Relaxed structures from a DFT study of SiMe3(OH) adsorbed on bare Cu(111)

They can include metastable forms and reference structures, such as a clean host or a free molecule. Learned potentials proposed many of the starting structures, and made any amorphous part.

A slab (C3Cu64H10OSi), relaxed in r2SCAN+rVV10 with the first 32 atoms held:
79
Lattice="10.07 0 0 -5.035 8.7209 0 0 0 27" pbc="T T F"
Cu 0 1.454 5
Cu 2.518 1.454 5
Cu 5.035 1.454 5
Cu 7.553 1.454 5
Cu -1.259 3.634 5
Cu 1.259 3.634 5
Cu 3.776 3.634 5
Cu 6.294 3.634 5
Cu -2.518 5.814 5
Cu 0 5.814 5
Cu 2.518 5.814 5
Cu 5.035 5.814 5
Cu -3.776 7.994 5
Cu -1.259 7.994 5
Cu 1.259 7.994 5
Cu 3.776 7.994 5
Cu 1.259 0.727 7.056
Cu 3.776 0.727 7.056
Cu 6.294 0.727 7.056
Cu 8.811 0.727 7.056
Cu 0 2.907 7.056
Cu 2.518 2.907 7.056
Cu 5.035 2.907 7.056
Cu 7.553 2.907 7.056
Cu -1.259 5.087 7.056
Cu 1.259 5.087 7.056
Cu 3.776 5.087 7.056
Cu 6.294 5.087 7.056
Cu -2.518 7.267 7.056
Cu 0 7.267 7.056
Cu 2.518 7.267 7.056
Cu 5.035 7.267 7.056
Cu 2.479 0.021 9.092
Cu 4.999 0.021 9.096
Cu 7.518 0.019 9.093
Cu 10.032 0.021 9.094
Cu 1.221 2.2 9.091
Cu 3.739 2.201 9.098
Cu 6.257 2.2 9.099
Cu 8.776 2.199 9.093
Cu -0.037 4.395 9.121
Cu 2.482 4.379 9.088
Cu 4.997 4.382 9.097
Cu 7.515 4.38 9.094
Cu -1.282 6.555 9.124
Cu 1.21 6.556 9.118
Cu 3.743 6.565 9.085
Cu 6.256 6.564 9.09
Cu -0.044 1.477 11.125
Cu 2.47 1.48 11.133
Cu 4.987 1.483 11.133
Cu 7.506 1.476 11.13
Cu -1.317 3.644 11.111
Cu 1.229 3.645 11.112
Cu 3.732 3.659 11.134
Cu 6.241 3.658 11.129
Cu -2.585 5.837 11.11
Cu 2.5 5.835 11.095
Cu 4.987 5.84 11.13
Cu -3.826 8.023 11.123
Cu -1.314 8.04 11.115
Cu 1.222 8.035 11.114
Cu 3.732 8.019 11.129
Cu -0.053 5.838 11.234
O 0.166 5.866 13.384
H 1.119 5.76 13.492
H -1.728 3.323 13.703
H -2.929 6.111 13.669
H -0.209 2.986 14.534
H -2.13 7.46 14.48
C -1.134 3.566 14.591
C -2.349 6.392 14.557
Si -0.795 5.391 14.694
H -2.994 6.235 15.426
H -1.696 3.22 15.464
C 0.176 5.799 16.231
H 1.12 5.249 16.264
H 0.404 6.866 16.284
H -0.386 5.531 17.128

A slab (C3Cu64H10OSi), relaxed in r2SCAN+rVV10 with the first 32 atoms held:
79
Lattice="10.07 0 0 -5.035 8.7209 0 0 0 27" pbc="T T F"
Cu 0 1.454 5
Cu 2.518 1.454 5
Cu 5.035 1.454 5
Cu 7.553 1.454 5
Cu -1.259 3.634 5
Cu 1.259 3.634 5
Cu 3.776 3.634 5
Cu 6.294 3.634 5
Cu -2.518 5.814 5
Cu 0 5.814 5
Cu 2.518 5.814 5
Cu 5.035 5.814 5
Cu -3.776 7.994 5
Cu -1.259 7.994 5
Cu 1.259 7.994 5
Cu 3.776 7.994 5
Cu 1.259 0.727 7.056
Cu 3.776 0.727 7.056
Cu 6.294 0.727 7.056
Cu 8.811 0.727 7.056
Cu 0 2.907 7.056
Cu 2.518 2.907 7.056
Cu 5.035 2.907 7.056
Cu 7.553 2.907 7.056
Cu -1.259 5.087 7.056
Cu 1.259 5.087 7.056
Cu 3.776 5.087 7.056
Cu 6.294 5.087 7.056
Cu -2.518 7.267 7.056
Cu 0 7.267 7.056
Cu 2.518 7.267 7.056
Cu 5.035 7.267 7.056
Cu 2.48 0.021 9.098
Cu 4.998 0.02 9.098
Cu 7.517 0.019 9.093
Cu 10.032 0.02 9.091
Cu 1.224 2.199 9.088
Cu 3.738 2.202 9.096
Cu 6.255 2.2 9.094
Cu 8.774 2.215 9.121
Cu -0.05 4.376 9.118
Cu 2.484 4.385 9.085
Cu 4.997 4.384 9.091
Cu 7.529 4.375 9.124
Cu -1.295 6.562 9.096
Cu 1.224 6.56 9.093
Cu 3.738 6.562 9.094
Cu 6.255 6.562 9.092
Cu -0.031 1.465 11.112
Cu 2.473 1.479 11.134
Cu 4.982 1.478 11.129
Cu 7.493 1.465 11.11
Cu 1.24 3.656 11.095
Cu 3.728 3.661 11.129
Cu 6.226 3.657 11.11
Cu 2.473 5.839 11.129
Cu 4.985 5.844 11.123
Cu -2.573 5.861 11.114
Cu -0.038 5.855 11.114
Cu -3.824 8.021 11.133
Cu -1.307 8.024 11.133
Cu 1.212 8.018 11.13
Cu 3.731 8.018 11.125
Cu -1.312 3.658 11.234
O -1.096 3.696 13.385
H -0.143 3.591 13.497
H 5.867 3.874 13.639
H 7.13 1.123 13.696
H 6.626 5.249 14.444
C 6.434 4.177 14.527
H 8.64 0.815 14.553
C 7.706 1.381 14.593
Si 8.009 3.212 14.688
H 5.787 4.01 15.393
H 7.135 1.031 15.458
C -1.118 3.655 16.232
H -0.164 3.124 16.282
H -0.913 4.726 16.275
H -1.687 3.386 17.125

A slab (C3Cu64H10OSi), relaxed in r2SCAN+rVV10 with the first 32 atoms held:
79
Lattice="10.07 0 0 -5.035 8.7209 0 0 0 27" pbc="T T F"
Cu 0 1.454 5
Cu 2.518 1.454 5
Cu 5.035 1.454 5
Cu 7.553 1.454 5
Cu -1.259 3.634 5
Cu 1.259 3.634 5
Cu 3.776 3.634 5
Cu 6.294 3.634 5
Cu -2.518 5.814 5
Cu 0 5.814 5
Cu 2.518 5.814 5
Cu 5.035 5.814 5
Cu -3.776 7.994 5
Cu -1.259 7.994 5
Cu 1.259 7.994 5
Cu 3.776 7.994 5
Cu 1.259 0.727 7.056
Cu 3.776 0.727 7.056
Cu 6.294 0.727 7.056
Cu 8.811 0.727 7.056
Cu 0 2.907 7.056
Cu 2.518 2.907 7.056
Cu 5.035 2.907 7.056
Cu 7.553 2.907 7.056
Cu -1.259 5.087 7.056
Cu 1.259 5.087 7.056
Cu 3.776 5.087 7.056
Cu 6.294 5.087 7.056
Cu -2.518 7.267 7.056
Cu 0 7.267 7.056
Cu 2.518 7.267 7.056
Cu 5.035 7.267 7.056
Cu 2.482 0.021 9.094
Cu 4.997 0.019 9.091
Cu 7.515 0.022 9.095
Cu 10.035 0.022 9.094
Cu 1.224 2.2 9.094
Cu 3.739 2.2 9.092
Cu 6.257 2.2 9.095
Cu 8.775 2.202 9.1
Cu -0.038 4.38 9.089
Cu 2.48 4.396 9.121
Cu 5 4.38 9.092
Cu 7.518 4.382 9.096
Cu -1.298 6.566 9.084
Cu 1.235 6.556 9.118
Cu 3.726 6.556 9.123
Cu 6.259 6.564 9.092
Cu -0.045 1.481 11.136
Cu 2.472 1.478 11.126
Cu 4.99 1.477 11.129
Cu 7.506 1.484 11.132
Cu 1.197 3.647 11.11
Cu 3.745 3.645 11.111
Cu -1.307 3.66 11.137
Cu 6.255 3.657 11.126
Cu -2.561 5.841 11.13
Cu -0.074 5.836 11.095
Cu 5.01 5.837 11.109
Cu -3.818 8.024 11.125
Cu -1.305 8.02 11.127
Cu 1.205 8.038 11.115
Cu 3.738 8.041 11.113
Cu 2.481 5.84 11.235
O 2.253 5.865 13.385
H 1.305 5.721 13.492
H 5.362 6.108 13.633
H 4.147 3.333 13.698
H 4.568 7.475 14.421
C 4.785 6.408 14.517
H 2.653 2.998 14.575
C 3.576 3.584 14.6
Si 3.234 5.408 14.687
H 5.433 6.267 15.386
H 4.164 3.252 15.461
C 2.288 5.838 16.233
H 1.345 5.289 16.291
H 2.06 6.906 16.272
H 2.866 5.586 17.125

A slab (C3Cu64H10OSi), relaxed in r2SCAN+rVV10 with the first 32 atoms held:
79
Lattice="10.07 0 0 -5.035 8.7209 0 0 0 27" pbc="T T F"
Cu 0 1.454 5
Cu 2.518 1.454 5
Cu 5.035 1.454 5
Cu 7.553 1.454 5
Cu -1.259 3.634 5
Cu 1.259 3.634 5
Cu 3.776 3.634 5
Cu 6.294 3.634 5
Cu -2.518 5.814 5
Cu 0 5.814 5
Cu 2.518 5.814 5
Cu 5.035 5.814 5
Cu -3.776 7.994 5
Cu -1.259 7.994 5
Cu 1.259 7.994 5
Cu 3.776 7.994 5
Cu 1.259 0.727 7.056
Cu 3.776 0.727 7.056
Cu 6.294 0.727 7.056
Cu 8.811 0.727 7.056
Cu 0 2.907 7.056
Cu 2.518 2.907 7.056
Cu 5.035 2.907 7.056
Cu 7.553 2.907 7.056
Cu -1.259 5.087 7.056
Cu 1.259 5.087 7.056
Cu 3.776 5.087 7.056
Cu 6.294 5.087 7.056
Cu -2.518 7.267 7.056
Cu 0 7.267 7.056
Cu 2.518 7.267 7.056
Cu 5.035 7.267 7.056
Cu 2.479 0.02 9.092
Cu 4.998 0.022 9.095
Cu 7.519 0.022 9.092
Cu 10.034 0.022 9.095
Cu 1.222 2.2 9.092
Cu 3.739 2.2 9.096
Cu 6.258 2.202 9.1
Cu 8.777 2.197 9.088
Cu -0.037 4.396 9.117
Cu 2.482 4.38 9.092
Cu 4.999 4.382 9.098
Cu 7.514 4.381 9.09
Cu -1.284 6.556 9.121
Cu 1.208 6.555 9.122
Cu 3.742 6.563 9.09
Cu 6.256 6.565 9.089
Cu -0.046 1.479 11.129
Cu 2.47 1.48 11.132
Cu 4.988 1.485 11.13
Cu 7.509 1.481 11.132
Cu -1.32 3.641 11.098
Cu 1.222 3.644 11.113
Cu 3.735 3.657 11.127
Cu 6.246 3.66 11.137
Cu -2.587 5.834 11.106
Cu 2.493 5.839 11.108
Cu 4.99 5.842 11.131
Cu -3.823 8.021 11.126
Cu -1.312 8.04 11.116
Cu 1.222 8.039 11.111
Cu 3.736 8.021 11.124
Cu -0.039 5.845 11.232
O -0.259 5.759 13.377
H -0.917 5.064 13.499
H 2.849 5.2 13.728
H 1.824 8.05 13.651
C 1.215 7.872 14.546
H 0.333 8.512 14.478
H 1.964 3.925 14.563
C 2.244 4.98 14.615
Si 0.752 6.084 14.695
H 1.808 8.193 15.407
H 2.884 5.119 15.491
C -0.257 5.743 16.223
H -0.575 4.698 16.267
H -1.15 6.37 16.254
H 0.325 5.943 17.126

A slab (C3Cu64H10OSi), relaxed in r2SCAN+rVV10 with the first 32 atoms held:
79
Lattice="10.07 0 0 -5.035 8.7209 0 0 0 27" pbc="T T F"
Cu 0 1.454 5
Cu 2.518 1.454 5
Cu 5.035 1.454 5
Cu 7.553 1.454 5
Cu -1.259 3.634 5
Cu 1.259 3.634 5
Cu 3.776 3.634 5
Cu 6.294 3.634 5
Cu -2.518 5.814 5
Cu 0 5.814 5
Cu 2.518 5.814 5
Cu 5.035 5.814 5
Cu -3.776 7.994 5
Cu -1.259 7.994 5
Cu 1.259 7.994 5
Cu 3.776 7.994 5
Cu 1.259 0.727 7.056
Cu 3.776 0.727 7.056
Cu 6.294 0.727 7.056
Cu 8.811 0.727 7.056
Cu 0 2.907 7.056
Cu 2.518 2.907 7.056
Cu 5.035 2.907 7.056
Cu 7.553 2.907 7.056
Cu -1.259 5.087 7.056
Cu 1.259 5.087 7.056
Cu 3.776 5.087 7.056
Cu 6.294 5.087 7.056
Cu -2.518 7.267 7.056
Cu 0 7.267 7.056
Cu 2.518 7.267 7.056
Cu 5.035 7.267 7.056
Cu 2.482 0.02 9.095
Cu 4.994 0.021 9.084
Cu 7.518 0.023 9.091
Cu 10.037 0.02 9.093
Cu 1.223 2.199 9.093
Cu 3.74 2.199 9.091
Cu 6.258 2.2 9.097
Cu 8.775 2.202 9.1
Cu -0.037 4.382 9.095
Cu 2.48 4.397 9.122
Cu 5.001 4.381 9.092
Cu 7.517 4.383 9.095
Cu -1.295 6.565 9.091
Cu 1.235 6.555 9.117
Cu 3.728 6.556 9.121
Cu 6.259 6.563 9.092
Cu -0.045 1.479 11.132
Cu 2.473 1.476 11.126
Cu 4.989 1.477 11.129
Cu 7.506 1.483 11.135
Cu 1.203 3.645 11.112
Cu 3.744 3.643 11.109
Cu -1.308 3.66 11.13
Cu 6.256 3.658 11.126
Cu -2.56 5.842 11.132
Cu -0.064 5.841 11.114
Cu 5.013 5.838 11.112
Cu -3.819 8.021 11.128
Cu -1.303 8.022 11.129
Cu 1.202 8.046 11.095
Cu 3.737 8.041 11.112
Cu 2.477 5.833 11.232
O 2.437 6.057 13.378
H 1.919 6.862 13.502
H 4.049 3.382 13.624
H 1.029 3.242 13.746
H 4.937 4.713 14.372
C 4.081 4.045 14.497
C 1.018 3.868 14.645
H 0.081 4.432 14.638
Si 2.498 4.99 14.69
H 4.264 3.414 15.372
H 1.003 3.199 15.51
C 2.499 6.049 16.223
H 3.355 6.728 16.23
H 1.59 6.651 16.295
H 2.554 5.432 17.123

A slab (C3Cu64H10OSi), relaxed in rev-vdW-DF2 with the first 32 atoms held:
79
Lattice="10.204 0 0 -5.102 8.8369 0 0 0 27.3591" pbc="T T F"
Cu 0 1.473 5.066
Cu 2.551 1.473 5.066
Cu 5.102 1.473 5.066
Cu 7.653 1.473 5.066
Cu -1.276 3.682 5.066
Cu 1.276 3.682 5.066
Cu 3.826 3.682 5.066
Cu 6.378 3.682 5.066
Cu -2.551 5.891 5.066
Cu 0 5.891 5.066
Cu 2.551 5.891 5.066
Cu 5.102 5.891 5.066
Cu -3.826 8.1 5.066
Cu -1.276 8.1 5.066
Cu 1.276 8.1 5.066
Cu 3.826 8.1 5.066
Cu 1.276 0.737 7.15
Cu 3.826 0.737 7.15
Cu 6.378 0.737 7.15
Cu 8.928 0.737 7.15
Cu 0 2.946 7.15
Cu 2.551 2.946 7.15
Cu 5.102 2.946 7.15
Cu 7.653 2.946 7.15
Cu -1.276 5.155 7.15
Cu 1.276 5.155 7.15
Cu 3.826 5.155 7.15
Cu 6.378 5.155 7.15
Cu -2.551 7.364 7.15
Cu 0 7.364 7.15
Cu 2.552 7.364 7.15
Cu 5.102 7.364 7.15
Cu 2.519 0.019 9.213
Cu 5.068 0.017 9.21
Cu 7.619 0.02 9.214
Cu 10.173 0.02 9.212
Cu 1.244 2.226 9.211
Cu 3.793 2.226 9.21
Cu 6.345 2.227 9.215
Cu 8.895 2.229 9.219
Cu -0.034 4.436 9.207
Cu 5.071 4.436 9.209
Cu 7.622 4.438 9.215
Cu 2.517 4.452 9.237
Cu 1.255 6.641 9.238
Cu 3.779 6.641 9.24
Cu 6.346 6.649 9.209
Cu -1.311 6.651 9.204
Cu -0.067 5.909 11.245
Cu -0.039 1.496 11.283
Cu 2.512 1.495 11.275
Cu 5.063 1.494 11.278
Cu 7.613 1.5 11.281
Cu -1.317 3.705 11.286
Cu 1.221 3.691 11.255
Cu 3.801 3.69 11.255
Cu 6.344 3.703 11.275
Cu -2.59 5.916 11.28
Cu 5.083 5.912 11.253
Cu -3.862 8.126 11.273
Cu -1.316 8.123 11.276
Cu 1.229 8.139 11.266
Cu 3.794 8.142 11.26
Cu 2.523 5.914 11.381
H 1.334 5.562 13.649
O 2.256 5.874 13.587
H 4.457 3.607 13.945
H 5.262 6.59 13.902
H 3.021 3.065 14.843
C 4.655 6.769 14.806
H 4.283 7.804 14.758
C 3.858 3.781 14.855
Si 3.253 5.548 14.932
H 4.494 3.544 15.723
H 5.326 6.682 15.675
H 1.346 5.141 16.488
C 2.206 5.828 16.459
H 1.821 6.858 16.494
H 2.795 5.655 17.373

A slab (C3Cu64H10OSi), relaxed in vdW-DF2 with the first 32 atoms held:
79
Lattice="10.6168 0 0 -5.3084 9.1944 0 0 0 28.4661" pbc="T T F"
Cu 0 1.533 5.271
Cu 2.655 1.533 5.271
Cu 5.308 1.533 5.271
Cu 7.963 1.533 5.271
Cu -1.327 3.831 5.271
Cu 1.327 3.831 5.271
Cu 3.981 3.831 5.271
Cu 6.636 3.831 5.271
Cu -2.655 6.13 5.271
Cu 0 6.13 5.271
Cu 2.655 6.13 5.271
Cu 5.308 6.13 5.271
Cu -3.981 8.428 5.271
Cu -1.327 8.428 5.271
Cu 1.327 8.428 5.271
Cu 3.981 8.428 5.271
Cu 1.327 0.766 7.439
Cu 3.981 0.766 7.439
Cu 6.636 0.766 7.439
Cu 9.289 0.766 7.439
Cu 0 3.065 7.439
Cu 2.655 3.065 7.439
Cu 5.308 3.065 7.439
Cu 7.963 3.065 7.439
Cu -1.327 5.363 7.439
Cu 1.327 5.363 7.439
Cu 3.981 5.363 7.439
Cu 6.636 5.363 7.439
Cu -2.655 7.662 7.439
Cu 0 7.662 7.439
Cu 2.655 7.662 7.439
Cu 5.308 7.662 7.439
Cu 2.633 0.015 9.586
Cu 5.283 0.014 9.581
Cu 7.939 0.015 9.584
Cu 10.597 0.015 9.582
Cu 1.306 2.312 9.583
Cu 3.958 2.31 9.58
Cu 6.613 2.312 9.586
Cu 9.267 2.314 9.59
Cu -0.024 4.61 9.58
Cu 2.631 4.626 9.611
Cu 5.288 4.61 9.579
Cu 7.941 4.612 9.587
Cu -1.351 6.914 9.576
Cu 1.315 6.905 9.609
Cu 3.946 6.905 9.611
Cu 6.616 6.913 9.579
Cu -0.02 1.549 11.746
Cu 2.633 1.547 11.742
Cu 5.286 1.547 11.745
Cu 7.94 1.552 11.746
Cu -1.352 3.846 11.749
Cu 1.293 3.834 11.724
Cu 3.973 3.83 11.72
Cu 6.618 3.843 11.743
Cu -2.675 6.146 11.744
Cu -0.048 6.141 11.714
Cu 5.309 6.141 11.714
Cu -3.999 8.445 11.738
Cu -1.35 8.443 11.744
Cu 1.295 8.462 11.724
Cu 3.968 8.463 11.722
Cu 2.645 6.145 11.831
H 1.434 6.148 14.32
O 2.398 6.245 14.255
H 5.501 6.304 14.537
H 4.047 3.563 14.723
H 4.84 7.73 15.344
C 4.968 6.647 15.429
C 3.524 3.901 15.623
Si 3.316 5.774 15.62
H 2.558 3.389 15.654
H 5.611 6.448 16.293
H 4.106 3.571 16.49
H 1.409 5.889 17.24
C 2.398 6.352 17.164
H 2.262 7.436 17.159
H 2.953 6.087 18.069
